Relaxed structures: Fm-3m Cu(100) on Fm-3m ThN(100)

2 cells of Cu(100) on 1 of ThN(100), with [010] along [011]; the film is strained by +2.2% and +2.2% in the plane and −3.3% along its normal. The learned potential PET-MAD placed the film on the substrate, for up to three pairs of terminations. DFT then relaxed up to 6 Å on each side of the interface, with the rest of the substrate held and the rest of the film rigid, and the same atoms of each slab alone.

The interface (Cu14N5Th5), relaxed in r2SCAN+rVV10:
24
Lattice="3.649 0 0 0 3.649 0 0 0 38.4" pbc="T T F"
Th 0.003 3.646 7.689
N 1.83 1.828 7.758
N 0.003 0.001 10.067
Th 1.827 1.822 10.209
Th 0 0 12.712
N 1.825 1.825 12.712
Th 1.824 1.824 15.26
N 3.648 0 15.489
N 1.825 1.829 17.565
Th 3.647 3.647 18.021
Cu 3.646 1.814 20.65
Cu 1.821 3.639 20.65
Cu 1.821 1.814 22.34
Cu 3.646 3.638 22.338
Cu 3.646 1.814 24.058
Cu 1.821 3.639 24.058
Cu 1.821 1.814 25.775
Cu 3.646 3.639 25.775
Cu 3.645 1.814 27.468
Cu 1.821 3.639 27.468
Cu 1.818 1.813 29.194
Cu 3.643 3.637 29.194
Cu 3.642 1.812 30.855
Cu 1.818 3.637 30.855

The strained slab of Fm-3m Cu(100) alone (Cu14), relaxed in r2SCAN+rVV10:
14
Lattice="3.649 0 0 0 3.649 0 0 0 24" pbc="T T F"
Cu 3.646 1.812 6.925
Cu 1.822 3.637 6.925
Cu 1.821 1.812 8.575
Cu 3.646 3.637 8.575
Cu 3.646 1.813 10.294
Cu 1.822 3.637 10.294
Cu 1.822 1.813 12
Cu 3.647 3.637 12
Cu 3.646 1.813 13.693
Cu 1.821 3.638 13.693
Cu 1.819 1.812 15.419
Cu 3.644 3.636 15.419
Cu 3.643 1.811 17.079
Cu 1.819 3.636 17.079
